Relaxed point defects in Ag4Bi2O5 (Pnna)

Each is one defect in a periodic cell, named by the atoms that it adds and removes. Nearby atoms may have rearranged, and its site needn't be the most stable one. Unless it was free, the lattice is the bulk crystal's, which may come from another functional.

One interstitial Bi atom (Ag32Bi17O40, charge +2, atomic moments summing to 0.8 μB), loosely relaxed in r2SCAN:
89
Lattice="0 5.8357 -8.7299 0 -5.8357 -8.7299 -14.2857 0 0" pbc="T T T"
Ag -10.705 -0.027 -16.896
Ag -0.922 -0.41 -16.789
Ag -6.328 -0.514 -16.353
Ag -4.949 1.338 -14.965
O -0.697 0.305 -14.41
O -6.663 -0.209 -14.244
O -12.666 -2.066 -13.985
O -8.74 2.065 -13.858
Bi -8.848 -0.065 -13.838
O -3.71 -0.062 -13.778
Bi -12.668 0.052 -13.841
Ag -3.572 -2.884 -12.599
Ag -3.685 2.921 -12.58
Bi -1.641 -0.084 -12.519
O -10.802 0.011 -12.494
O -5.575 -2.328 -12.302
Bi -5.705 -0.227 -12.298
O -1.848 1.966 -12.076
Ag -13.033 -2.842 -11.968
O -13.755 0.027 -12.039
O -7.894 -0.385 -11.937
Ag -8.234 2.809 -11.919
Ag -8.284 -3 -11.777
Ag -12.975 3.052 -11.735
Ag -10.697 -4.358 -10.871
Ag -10.683 -1.471 -10.852
Ag -10.715 1.449 -10.867
Ag -13.164 -0.099 -9.979
O -13.494 -3.134 -9.891
Ag -8.309 0.012 -9.917
O -13.574 2.426 -9.854
O -7.734 3.175 -9.926
O -1.683 -4.854 -9.835
O -7.685 -2.762 -9.756
Bi -1.386 -2.755 -9.735
Bi -1.557 2.682 -9.627
Bi -5.494 2.888 -9.647
O -5.446 5.008 -9.563
O -5.539 -0.784 -9.523
Bi -5.458 -2.901 -9.445
O -1.575 0.583 -9.374
Ag -3.571 -0.064 -9.307
O -10.656 2.929 -9.262
O -10.624 -2.935 -9.17
O -3.395 -2.658 -8.281
O -3.53 2.874 -8.317
Ag -10.726 -0.02 -8.122
O -12.654 5.03 -8.101
Bi -12.602 -2.931 -7.973
O -12.657 -0.821 -7.971
O -8.787 0.751 -7.967
Bi -12.623 2.903 -7.989
Bi -8.655 2.867 -8.029
O -8.758 -5.121 -7.902
Bi -8.673 -3 -7.902
O -0.641 -2.854 -7.691
O -6.425 2.513 -7.737
O -0.588 3.217 -7.704
O -6.322 -3.246 -7.499
Ag -6.016 0.033 -7.543
Ag -1.089 0.024 -7.388
Bi -2.212 -4.055 -6.773
Ag -3.577 4.373 -6.722
Ag -3.59 1.505 -6.59
Ag -3.558 -1.317 -6.484
Ag -1.102 2.827 -5.73
Ag -5.999 2.884 -5.659
Ag -6.226 -2.253 -5.598
O -6.498 0.335 -5.457
O -0.586 -0.386 -5.403
Bi -12.631 0.019 -5.09
Bi -8.731 0.1 -5.087
O -8.788 2.214 -5.062
O -12.586 -2.109 -4.985
Ag -10.725 2.986 -5.001
Ag -10.647 -2.914 -4.91
Ag -0.882 -2.484 -4.768
O -3.57 0.157 -4.837
O -10.711 0.031 -3.799
O -1.55 2.349 -3.72
O -5.539 -1.967 -3.57
Bi -5.563 0.141 -3.517
Bi -1.586 0.229 -3.494
O -13.621 0.468 -3.252
O -7.781 -0.146 -3.205
Ag -10.555 -1.443 -2.174
Ag -13.07 -0.087 -1.324
Ag -8.26 0.061 -1.174
Ag -3.543 0.051 -0.614

O in place of one Ag atom (Ag31Bi16O41, charge +1), loosely relaxed in r2SCAN:
88
Lattice="0 5.8357 -8.7299 0 -5.8357 -8.7299 -14.2857 0 0" pbc="T T T"
Ag -1.092 -0.039 -16.38
O -9.237 -0.092 -16.069
Ag -5.967 -0.086 -16.093
Ag -3.526 1.421 -15.268
O -0.585 -0.189 -14.321
O -6.497 0.337 -14.115
Bi -12.684 -0.037 -14.02
O -12.666 -2.15 -13.831
O -8.765 2.118 -13.819
O -3.494 -0.06 -13.681
Bi -8.703 0.003 -13.678
Ag -3.581 -2.957 -12.554
O -10.667 0.028 -12.504
Ag -3.586 2.888 -12.495
O -5.532 -2.21 -12.421
Bi -1.543 -0.028 -12.431
Bi -5.492 -0.094 -12.264
O -1.667 2.091 -12.306
O -13.608 0.35 -12.096
Ag -13.186 2.955 -11.931
Ag -8.292 -3.037 -11.824
Ag -13.156 -2.775 -11.844
O -7.66 -0.208 -11.779
Ag -8.361 2.889 -11.817
Ag -10.665 -1.436 -10.893
Ag -10.826 1.5 -10.916
Ag -13.164 -0.085 -10.114
O -13.659 -3.23 -9.863
O -13.698 2.68 -9.889
O -7.77 -2.731 -9.84
Ag -8.254 0.156 -9.835
O -7.894 3.439 -9.819
O -1.681 -5.068 -9.585
Bi -1.583 -2.946 -9.466
O -5.449 -0.819 -9.542
Bi -1.613 2.807 -9.539
Bi -5.655 3.016 -9.479
Bi -5.529 -2.943 -9.421
O -1.57 0.687 -9.413
O -5.57 5.132 -9.374
O -10.689 -2.939 -9.305
Ag -3.516 -0.062 -9.309
O -10.789 2.989 -9.326
O -8.497 -5.068 -8.215
Ag -10.845 0.058 -8.197
O -3.678 2.875 -8.237
O -3.573 -2.94 -8.149
O -12.761 -0.759 -8.122
Bi -12.708 -2.884 -7.986
Bi -8.781 -2.881 -8.006
O -8.927 0.82 -7.952
Bi -8.891 3.014 -7.971
Bi -12.754 3.067 -7.999
O -12.791 5.158 -7.904
O -6.55 -2.984 -7.566
O -0.628 -2.773 -7.581
Ag -6.03 -0.037 -7.614
O -6.65 2.64 -7.631
O -0.721 3.189 -7.639
Ag -1.151 0.073 -7.404
Ag -3.673 1.431 -6.587
Ag -3.518 4.332 -6.602
Ag -3.563 -1.489 -6.516
Ag -1.174 2.75 -5.658
Ag -6.048 2.988 -5.666
O -6.562 0.256 -5.595
Ag -6.009 -2.943 -5.53
Ag -1.137 -2.944 -5.524
O -0.66 -0.362 -5.421
O -12.621 -2.125 -5.158
Bi -8.783 0.068 -5.245
Bi -12.73 -0.007 -5.079
O -8.769 2.182 -5.071
Ag -10.7 -2.924 -4.952
O -3.633 -0.009 -4.922
Ag -10.718 2.945 -4.937
O -10.757 0.037 -3.835
Bi -5.582 -0.019 -3.709
O -1.623 2.15 -3.664
O -5.5 -2.137 -3.586
Bi -1.598 0.032 -3.536
O -7.823 -0.397 -3.402
O -13.67 0.227 -3.182
Ag -10.781 -1.409 -2.21
Ag -10.781 1.462 -2.192
Ag -8.34 0.074 -1.463
Ag -13.113 -0.016 -1.154
Ag -3.607 0.002 -0.571

O in place of one Ag atom (Ag31Bi16O41, charge +3), loosely relaxed in r2SCAN:
88
Lattice="0 5.8357 -8.7299 0 -5.8357 -8.7299 -14.2857 0 0" pbc="T T T"
Ag -10.736 0.128 -16.891
Ag -6.021 -0.066 -16.307
Ag -1.127 0.221 -16.174
O -6.643 0.135 -14.306
O -0.722 -0.325 -14.193
O -12.571 -2.009 -14.122
Bi -8.808 0.037 -13.884
O -3.691 -0.027 -13.799
O -8.793 2.151 -13.809
Bi -12.842 0.078 -13.616
Ag -3.603 -2.935 -12.594
Ag -3.576 2.896 -12.526
O -5.553 -2.178 -12.431
Bi -5.635 -0.067 -12.44
Bi -1.872 -0.119 -12.417
O -10.811 0.024 -12.378
O -1.695 1.995 -12.314
Ag -13.316 -3.094 -12.019
O -7.839 -0.268 -12.008
O -13.901 -0.487 -11.862
Ag -8.257 2.916 -11.901
Ag -8.297 -2.955 -11.775
O -12.657 2.129 -11.13
Ag -10.793 -4.339 -10.886
Ag -10.589 1.517 -10.898
Ag -10.72 -1.481 -10.841
Ag -8.345 0.072 -10.027
O -13.271 1.721 -9.959
O -13.604 -2.377 -9.866
Ag -13.383 -0.35 -9.931
O -7.66 3.208 -9.919
O -7.804 -2.428 -9.799
Bi -5.48 2.968 -9.62
Bi -5.604 -2.816 -9.487
Bi -1.539 2.741 -9.536
O -5.375 5.082 -9.509
O -1.516 -4.921 -9.441
Bi -1.685 -2.803 -9.412
O -5.56 -0.692 -9.441
O -1.617 0.652 -9.366
O -10.522 2.94 -9.355
Ag -3.609 0.01 -9.279
O -10.699 -2.88 -9.213
O -3.356 2.903 -8.33
O -3.595 -2.844 -8.18
Ag -10.744 0.119 -8.175
O -8.761 0.778 -8.06
O -8.775 -5.027 -8.011
O -12.727 -0.555 -7.996
Bi -8.619 2.907 -8.047
O -12.686 5.226 -8.012
Bi -8.745 -2.902 -7.937
Bi -12.743 -2.74 -7.825
O -0.384 3.048 -7.75
O -6.382 2.57 -7.712
O -6.507 -3.259 -7.608
O -0.668 -2.639 -7.557
Bi -12.537 3.167 -7.616
Ag -6.01 -0.034 -7.447
Ag -1.186 0.062 -7.343
Ag -3.511 4.373 -6.703
Ag -3.674 -4.339 -6.606
Ag -3.588 1.475 -6.58
Ag -3.572 -1.427 -6.485
Ag -1.113 2.818 -5.74
Ag -5.953 2.968 -5.701
Ag -6.025 -2.792 -5.621
Ag -1.173 -3.009 -5.513
O -12.549 -2.079 -5.516
O -6.525 0.374 -5.457
O -0.644 -0.427 -5.38
Bi -12.717 0.006 -5.122
Bi -8.746 0.081 -5.095
Ag -10.712 -2.876 -5.033
O -8.778 2.193 -5.004
O -3.582 0.048 -4.864
Ag -10.706 2.986 -4.854
O -10.773 0.023 -3.827
O -5.5 -2.122 -3.651
O -1.632 2.192 -3.749
Bi -5.571 0.007 -3.583
Bi -1.639 0.077 -3.577
O -7.804 -0.338 -3.233
O -13.668 0.389 -3.201
Ag -10.659 -1.403 -2.2
Ag -13.156 -0.094 -1.262
Ag -8.288 0.123 -1.245
Ag -3.449 0.054 -0.594

O in place of one Ag atom (Ag31Bi16O41, charge -1), loosely relaxed in r2SCAN:
88
Lattice="0 5.8357 -8.7299 0 -5.8357 -8.7299 -14.2857 0 0" pbc="T T T"
O -12.111 0.208 -16.967
Ag -6.05 0.006 -16.284
Ag -1.16 0.079 -16.133
Ag -3.568 -1.443 -15.23
Ag -3.624 1.456 -15.233
O -6.506 0.301 -14.225
O -0.682 -0.393 -14.128
Bi -8.737 0.013 -13.921
O -12.633 -2.176 -13.81
Bi -12.728 -0.047 -13.845
O -8.766 2.127 -13.842
O -3.601 0.003 -13.577
O -10.709 0.001 -12.582
Ag -3.56 -2.933 -12.472
Ag -3.575 2.919 -12.481
O -5.487 -2.135 -12.323
Bi -5.58 -0.013 -12.342
O -1.638 2.15 -12.314
Bi -1.599 0.024 -12.247
O -7.806 -0.368 -12.021
Ag -8.213 -2.948 -11.907
Ag -13.103 -2.838 -11.851
O -13.674 0.266 -11.919
Ag -8.268 2.838 -11.884
Ag -13.141 2.999 -11.911
Ag -10.632 -1.448 -10.936
Ag -10.761 1.483 -10.947
Ag -8.282 0.11 -10.025
O -13.641 -3.091 -9.861
O -7.739 -2.668 -9.858
Ag -13.112 -0.12 -9.931
O -13.658 2.84 -9.876
O -7.752 3.217 -9.884
Bi -5.544 -2.871 -9.455
O -1.646 0.798 -9.529
Bi -5.548 2.95 -9.451
O -5.468 5.065 -9.509
O -1.599 -5.099 -9.405
O -10.67 -2.963 -9.359
Bi -1.559 -2.98 -9.419
O -5.514 -0.746 -9.431
Bi -1.581 2.921 -9.417
Ag -3.579 0.027 -9.303
O -10.722 3.015 -9.336
Ag -10.683 0.033 -8.186
O -3.551 -2.911 -8.131
O -8.771 0.862 -8.077
O -3.574 2.923 -8.129
O -8.61 -5.163 -7.994
Bi -8.741 -3.084 -7.998
Bi -12.584 -2.983 -8.006
O -12.585 -0.781 -7.97
Bi -12.648 2.903 -8.028
Bi -8.752 2.985 -8.027
O -6.478 -3.136 -7.579
O -0.555 -2.819 -7.567
O -6.535 2.739 -7.591
O -0.579 2.876 -7.555
O -13.007 5.031 -7.576
Ag -5.983 -0.064 -7.456
Ag -1.174 0.07 -7.545
Ag -3.52 -1.458 -6.505
Ag -3.609 1.466 -6.492
Ag -1.117 -3.037 -5.566
Ag -6.001 -2.835 -5.568
Ag -6.015 2.975 -5.56
O -0.704 -0.345 -5.536
O -6.468 0.368 -5.465
Ag -1.132 2.858 -5.512
O -12.648 -2.185 -5.174
Bi -12.739 -0.072 -5.248
Bi -8.716 0.033 -5.195
O -8.752 2.156 -5.152
Ag -10.706 -2.937 -4.974
Ag -10.689 2.919 -4.977
O -3.592 -0.003 -4.859
O -10.699 0.002 -3.994
O -5.514 -2.143 -3.595
Bi -5.589 -0.022 -3.562
Bi -1.604 -0.032 -3.621
O -1.642 2.091 -3.552
O -7.822 -0.322 -3.284
O -13.67 0.134 -3.346
Ag -10.665 -1.433 -2.304
Ag -10.625 1.485 -2.335
Ag -12.906 0.115 -1.437
Ag -8.338 0.035 -1.258
Ag -3.543 -0.006 -0.552

O in place of one Ag atom (Ag31Bi16O41, charge -3), loosely relaxed in r2SCAN:
88
Lattice="0 5.8357 -8.7299 0 -5.8357 -8.7299 -14.2857 0 0" pbc="T T T"
Ag -5.986 -0.134 -16.257
Ag -1.097 0.097 -16.19
Ag -3.538 -1.472 -15.231
Ag -3.644 1.415 -15.244
O -10.701 1.167 -15.132
O -6.467 0.344 -14.296
O -0.703 -0.494 -14.23
Bi -8.939 0.151 -14.124
O -12.459 -2.08 -14.004
Bi -12.529 0.103 -14.009
O -8.538 2.233 -13.823
O -3.583 -0.026 -13.585
O -10.743 0 -12.591
Ag -3.665 -2.951 -12.481
O -1.589 2.151 -12.472
Ag -3.531 2.895 -12.502
O -5.601 -2.192 -12.39
Bi -5.708 -0.058 -12.37
Bi -1.516 0.022 -12.357
Ag -13.139 -2.788 -12.057
O -7.874 -0.352 -12.085
O -13.622 0.377 -12.029
Ag -8.263 -2.95 -11.856
Ag -8.234 2.77 -11.829
Ag -13.156 2.977 -11.834
Ag -10.692 -1.483 -10.985
Ag -10.744 1.463 -10.933
Ag -8.304 0.038 -10.055
O -13.754 -3.025 -10.024
Ag -13.121 -0.077 -10.021
O -7.705 3.206 -9.868
O -7.919 -2.614 -9.79
O -13.62 2.592 -9.811
O -5.539 -0.779 -9.556
Bi -1.66 -2.934 -9.543
O -1.674 0.732 -9.523
Bi -5.504 2.894 -9.495
O -5.424 5.009 -9.482
O -1.6 -5.051 -9.435
O -10.805 -3.022 -9.414
Ag -3.605 -0.038 -9.364
Bi -1.525 2.835 -9.371
Bi -5.75 -2.878 -9.335
O -10.64 2.987 -9.337
Bi -12.694 -3.005 -8.158
Ag -10.688 -0.042 -8.226
O -3.656 -2.94 -8.139
O -12.586 -0.87 -8.068
O -8.784 0.8 -8.08
O -3.545 2.875 -8.126
O -12.952 5.106 -8.076
O -8.304 -5.154 -8.027
Bi -8.739 2.926 -8.041
Bi -8.909 -3.152 -7.888
Bi -12.643 3.052 -7.932
O -0.668 -2.587 -7.701
O -6.497 2.582 -7.634
O -6.665 -2.676 -7.468
Ag -5.985 -0.042 -7.538
Ag -1.204 -0.031 -7.536
O -0.576 2.78 -7.497
Ag -3.608 -1.503 -6.491
Ag -3.588 1.421 -6.483
Ag -1.124 -3.025 -5.713
Ag -6.031 2.956 -5.632
O -0.688 -0.279 -5.49
O -6.442 0.221 -5.475
Ag -6.059 -3.03 -5.42
Ag -1.143 2.951 -5.43
Bi -12.724 -0.036 -5.209
Bi -8.681 -0.017 -5.189
O -12.699 -2.119 -5.058
O -8.658 2.096 -5.116
Ag -10.57 2.939 -5.014
Ag -10.672 -2.926 -4.856
O -3.571 -0.046 -4.829
O -10.706 0.018 -3.973
Bi -5.563 -0.044 -3.563
Bi -1.564 -0.009 -3.586
O -5.435 -2.156 -3.456
O -1.743 2.102 -3.496
O -7.805 -0.36 -3.287
O -13.619 0.393 -3.312
Ag -10.643 -1.454 -2.301
Ag -10.764 1.429 -2.328
Ag -13.115 -0.107 -1.334
Ag -8.289 0.079 -1.299
Ag -3.515 -0.026 -0.543

O in place of one Ag atom (Ag31Bi16O41, charge +2, atomic moments summing to 0.9 μB), loosely relaxed in r2SCAN:
88
Lattice="0 5.8357 -8.7299 0 -5.8357 -8.7299 -14.2857 0 0" pbc="T T T"
Ag -10.746 0.146 -16.877
Ag -6.025 -0.037 -16.327
Ag -1.128 0.198 -16.168
O -6.629 0.136 -14.302
O -0.73 -0.359 -14.19
O -12.569 -2.032 -14.119
Bi -8.805 0.022 -13.887
O -3.688 -0.029 -13.767
O -8.79 2.132 -13.779
Bi -12.806 0.06 -13.633
Ag -3.599 -2.938 -12.589
Ag -3.568 2.895 -12.531
O -5.545 -2.183 -12.393
Bi -5.663 -0.066 -12.415
Bi -1.864 -0.124 -12.42
O -10.838 -0.02 -12.439
O -1.689 1.99 -12.321
Ag -13.322 -3.093 -12.029
O -7.857 -0.342 -12.01
O -13.883 -0.467 -11.871
Ag -8.253 2.9 -11.867
Ag -8.293 -2.984 -11.793
O -12.745 2.208 -11.145
Ag -10.788 -4.337 -10.886
Ag -10.687 -1.466 -10.856
Ag -10.602 1.529 -10.887
Ag -8.29 0.099 -10.002
O -13.296 1.738 -9.997
O -13.578 -2.378 -9.877
Ag -13.368 -0.348 -9.945
O -7.698 3.298 -9.875
O -7.792 -2.506 -9.809
Bi -1.578 2.776 -9.559
Bi -5.523 2.98 -9.615
Bi -5.606 -2.843 -9.5
O -5.545 -0.721 -9.477
O -5.366 5.091 -9.527
O -1.508 -4.926 -9.434
Bi -1.675 -2.813 -9.402
O -1.629 0.685 -9.375
Ag -3.608 0.009 -9.291
O -10.68 -2.861 -9.219
O -10.586 3.007 -9.239
O -3.379 2.919 -8.343
O -3.571 -2.86 -8.187
Ag -10.724 0.14 -8.184
O -8.78 -5.017 -8.005
O -12.712 -0.546 -8.009
O -8.749 0.821 -8.033
Bi -8.632 2.942 -7.994
O -12.689 5.215 -7.996
Bi -8.734 -2.898 -7.939
Bi -12.72 -2.732 -7.836
O -0.401 3.072 -7.794
O -6.367 2.583 -7.695
O -6.492 -3.233 -7.603
O -0.647 -2.648 -7.561
Bi -12.526 3.151 -7.632
Ag -6.017 -0.03 -7.491
Ag -1.19 0.092 -7.355
Ag -3.536 4.38 -6.695
Ag -3.663 -4.345 -6.591
Ag -3.62 1.478 -6.592
Ag -3.566 -1.43 -6.5
Ag -1.127 2.828 -5.778
Ag -5.965 2.971 -5.669
Ag -6.014 -2.805 -5.61
Ag -1.144 -2.999 -5.508
O -12.551 -2.079 -5.498
O -6.524 0.316 -5.478
O -0.65 -0.417 -5.394
Bi -12.702 -0.012 -5.098
Bi -8.738 0.05 -5.109
Ag -10.716 -2.894 -4.994
O -8.773 2.16 -5.025
O -3.58 0.042 -4.872
Ag -10.703 2.958 -4.854
O -10.774 -0.004 -3.816
O -1.627 2.184 -3.78
O -5.487 -2.119 -3.646
Bi -5.577 0.005 -3.594
Bi -1.645 0.068 -3.586
O -7.803 -0.325 -3.238
O -13.67 0.381 -3.198
Ag -10.664 -1.411 -2.16
Ag -13.154 -0.093 -1.251
Ag -8.296 0.134 -1.248
Ag -3.437 0.043 -0.599

O in place of one Ag atom (Ag31Bi16O41, charge -2, atomic moments summing to 0.9 μB), loosely relaxed in r2SCAN:
88
Lattice="0 5.8357 -8.7299 0 -5.8357 -8.7299 -14.2857 0 0" pbc="T T T"
Ag -6.028 -0.09 -16.26
Ag -1.096 0.084 -16.197
Ag -3.65 1.433 -15.273
Ag -3.542 -1.464 -15.234
O -6.539 0.422 -14.306
O -0.687 -0.451 -14.211
Bi -8.9 0.193 -14.1
O -12.536 -2.11 -13.961
Bi -12.665 0.04 -13.929
O -8.636 2.289 -13.707
O -3.606 0.001 -13.607
O -10.763 0.032 -12.632
Ag -3.645 -2.933 -12.488
O -1.595 2.141 -12.459
Ag -3.537 2.893 -12.503
O -5.575 -2.144 -12.394
Bi -5.717 -0.018 -12.391
Bi -1.579 0.019 -12.347
O -7.892 -0.352 -12.138
Ag -13.156 -2.848 -12.028
O -13.654 0.311 -12.006
Ag -8.273 -2.975 -11.906
Ag -13.159 2.957 -11.804
Ag -8.198 2.784 -11.739
Ag -10.701 -1.486 -11.026
Ag -10.743 1.444 -10.927
Ag -8.306 0.019 -10.089
O -13.749 -3.063 -10.014
Ag -13.113 -0.094 -9.984
O -7.888 -2.589 -9.868
O -13.616 2.556 -9.794
O -7.693 3.259 -9.802
O -5.54 -0.75 -9.571
Bi -1.65 -2.941 -9.537
O -1.661 0.723 -9.507
O -1.598 -5.062 -9.442
O -10.794 -3.034 -9.447
Bi -5.72 -2.857 -9.392
Ag -3.599 -0.031 -9.364
Bi -1.527 2.831 -9.373
Bi -5.494 2.894 -9.447
O -5.421 5.01 -9.449
O -10.637 2.959 -9.319
Bi -12.683 -3.036 -8.157
O -3.644 -2.927 -8.162
Ag -10.668 -0.064 -8.226
O -8.76 0.778 -8.107
O -3.539 2.877 -8.113
O -12.897 5.104 -8.059
O -8.41 -5.108 -8.036
Bi -8.921 -3.076 -7.975
O -12.558 -0.902 -8.035
Bi -8.738 2.898 -7.997
Bi -12.634 3.04 -7.927
O -0.658 -2.606 -7.692
O -6.491 2.555 -7.596
O -6.641 -2.708 -7.521
Ag -1.18 -0.054 -7.531
Ag -5.975 -0.037 -7.536
O -0.576 2.845 -7.498
O -10.661 -4.312 -6.468
Ag -3.583 -1.492 -6.511
Ag -3.575 1.414 -6.476
Ag -1.131 -3.047 -5.709
Ag -6.015 2.962 -5.61
Ag -6.035 -2.904 -5.496
O -0.662 -0.336 -5.484
O -6.424 0.257 -5.465
Ag -1.147 2.889 -5.454
Bi -12.716 -0.096 -5.212
Bi -8.649 -0.041 -5.194
O -8.724 2.073 -5.145
O -12.669 -2.201 -5.042
Ag -10.636 2.906 -5
Ag -10.65 -2.868 -4.893
O -3.55 -0.056 -4.828
O -10.682 -0.101 -3.969
Bi -5.543 -0.05 -3.554
Bi -1.561 -0.026 -3.582
O -5.457 -2.17 -3.504
O -1.726 2.092 -3.515
O -7.785 -0.349 -3.28
O -13.598 0.342 -3.313
Ag -10.752 1.386 -2.354
Ag -10.638 -1.484 -2.26
Ag -13.104 -0.124 -1.322
Ag -8.29 0.09 -1.293
Ag -3.513 -0.024 -0.541

O in place of one Bi atom (Ag32Bi15O41, charge +1, atomic moments summing to 1.9 μB), loosely relaxed in r2SCAN:
88
Lattice="0 5.8357 -8.7299 0 -5.8357 -8.7299 -14.2857 0 0" pbc="T T T"
Ag -10.733 0 -16.92
Ag -5.999 -0.007 -16.313
Ag -1.101 0.211 -16.179
O -0.692 -0.485 -14.261
O -6.505 0.365 -14.294
Bi -8.731 0.09 -13.971
Bi -12.701 -0.151 -13.889
O -8.814 2.193 -13.808
O -3.579 0.011 -13.667
O -12.706 -2.252 -13.643
O -10.738 -0.036 -12.64
Ag -3.553 -2.827 -12.541
Ag -3.569 2.907 -12.55
O -5.503 -2.093 -12.391
Bi -5.593 0.032 -12.4
Bi -1.62 -0.013 -12.405
O -1.642 2.109 -12.404
O -7.798 -0.313 -12.08
O -13.687 0.359 -12.087
Ag -8.213 -2.949 -12.043
Ag -8.286 2.806 -11.819
Ag -13.164 2.945 -11.724
Ag -13.03 -2.882 -11.522
Ag -10.565 -1.501 -11.073
Ag -10.754 1.383 -10.955
Ag -10.658 4.284 -10.868
Ag -13.197 -0.175 -10.123
Ag -8.255 0.05 -10.058
O -7.737 -2.619 -9.993
O -13.657 2.343 -9.792
O -7.776 3.219 -9.818
O -10.48 -2.958 -9.556
Bi -5.602 -2.851 -9.594
O -5.568 -0.725 -9.458
Bi -1.596 2.806 -9.463
Bi -5.547 2.909 -9.474
O -5.409 5.031 -9.498
O -1.595 -4.824 -9.335
O -13.494 -2.992 -9.333
Bi -1.805 -2.693 -9.293
Ag -3.646 0.032 -9.241
O -1.667 0.693 -9.233
O -10.733 2.771 -9.246
Ag -10.708 -0.257 -8.363
O -12.75 -2.544 -8.288
O -3.669 -2.877 -8.205
O -12.7 -1.096 -8.241
O -3.564 2.898 -8.187
Bi -8.772 -2.924 -8.138
O -8.8 0.646 -8.057
O -12.614 4.936 -8.051
O -8.815 -5.043 -7.967
Bi -12.639 2.822 -7.99
Bi -8.734 2.761 -7.943
O -6.533 -3.249 -7.721
O -6.493 2.534 -7.602
O -0.604 3.244 -7.646
O -1.086 -2.027 -7.456
Ag -6.012 -0.104 -7.44
Ag -1.154 0.234 -7.23
Ag -3.55 4.401 -6.588
Ag -3.634 -4.335 -6.549
Ag -3.655 1.491 -6.473
Ag -3.564 -1.421 -6.442
Ag -6.044 -2.81 -5.715
Ag -1.101 2.827 -5.695
Ag -1.11 -2.953 -5.607
Ag -6.018 2.978 -5.599
O -6.465 0.337 -5.433
O -0.59 -0.228 -5.316
O -8.831 2.053 -5.224
Bi -8.676 -0.067 -5.115
Bi -12.627 -0.041 -4.993
Ag -10.783 -2.941 -4.923
O -12.711 -2.135 -4.887
Ag -10.755 2.83 -4.949
O -3.512 0.083 -4.778
O -10.669 -0.091 -3.814
O -5.508 -2.164 -3.723
O -1.58 2.313 -3.687
Bi -5.554 -0.054 -3.542
Bi -1.58 0.209 -3.496
O -7.772 -0.305 -3.21
O -13.568 0.558 -3.153
Ag -10.578 1.373 -2.264
Ag -13.09 -0.123 -1.231
Ag -8.258 -0.064 -1.151
Ag -3.492 0.049 -0.515

O in place of one Bi atom (Ag32Bi15O41, charge -1), loosely relaxed in r2SCAN:
88
Lattice="0 5.8357 -8.7299 0 -5.8357 -8.7299 -14.2857 0 0" pbc="T T T"
Ag -10.803 0.069 -16.882
Ag -5.994 -0.049 -16.262
Ag -1.038 0.132 -16.063
Ag -3.52 -1.479 -15.232
Ag -3.622 1.409 -15.21
O -6.531 0.243 -14.235
O -0.597 -0.376 -14.061
O -12.484 -1.992 -13.98
Bi -8.753 0.038 -13.863
Bi -12.687 0.099 -13.7
O -8.785 2.147 -13.738
O -3.587 -0.05 -13.577
Ag -3.595 -2.958 -12.488
O -10.734 -0.015 -12.471
Ag -3.543 2.88 -12.537
Ag -13.234 -3.346 -12.418
O -1.593 2.14 -12.436
O -5.52 -2.157 -12.339
Bi -5.587 -0.043 -12.349
Bi -1.596 0.027 -12.232
O -7.799 -0.331 -11.997
Ag -8.233 -2.991 -11.904
O -13.673 0.297 -11.799
Ag -8.235 2.8 -11.778
Ag -13.144 3.001 -11.647
Ag -10.69 -1.554 -10.923
Ag -10.628 4.308 -10.856
Ag -10.664 1.417 -10.819
O -14.003 -2.356 -10.514
Ag -8.282 -0.052 -9.953
O -7.75 -2.573 -9.878
O -13.022 -1.732 -9.754
O -7.691 3.206 -9.789
Ag -13.284 0.264 -9.748
O -13.569 2.385 -9.677
O -10.532 -3.123 -9.479
Bi -5.594 -2.935 -9.46
O -1.69 0.821 -9.494
Bi -5.484 2.901 -9.467
O -5.377 5.02 -9.46
Bi -1.768 -2.922 -9.401
O -5.514 -0.807 -9.41
Bi -1.561 2.928 -9.375
O -1.505 -5.049 -9.321
Ag -3.601 0.002 -9.273
O -10.614 2.864 -9.163
O -3.491 2.909 -8.162
Bi -8.869 -2.969 -8.092
O -3.696 -2.985 -8.109
O -12.73 5.133 -8.079
Ag -10.733 0.17 -8.025
O -8.681 0.681 -7.969
O -8.828 -5.102 -7.944
Bi -8.652 2.813 -7.914
O -12.794 0.321 -7.751
O -0.787 -2.441 -7.68
Bi -12.627 3 -7.747
O -6.59 -3.309 -7.629
O -6.391 2.523 -7.59
Ag -1.184 -0.092 -7.534
O -0.587 3.206 -7.522
Ag -5.99 -0.114 -7.43
Ag -3.564 -1.509 -6.49
Ag -3.562 1.407 -6.52
Ag -1.097 -3.069 -5.723
Ag -6.061 -2.873 -5.641
Ag -1.173 2.808 -5.556
Ag -5.964 2.928 -5.573
O -0.664 -0.363 -5.451
O -6.453 0.292 -5.418
Bi -12.733 -0.215 -5.223
Bi -8.694 -0.077 -5.092
O -8.738 2.042 -5.124
Ag -10.749 -2.97 -4.853
O -12.734 -2.303 -4.916
Ag -10.62 2.941 -4.944
O -3.546 -0.044 -4.845
O -10.672 -0.128 -3.88
O -5.495 -2.206 -3.663
Bi -1.619 -0.056 -3.598
O -1.681 2.058 -3.623
Bi -5.541 -0.085 -3.542
O -13.638 0.336 -3.267
O -7.753 -0.354 -3.19
Ag -10.673 1.338 -2.316
Ag -13.138 -0.162 -1.317
Ag -8.28 -0.022 -1.16
Ag -3.439 -0.034 -0.504
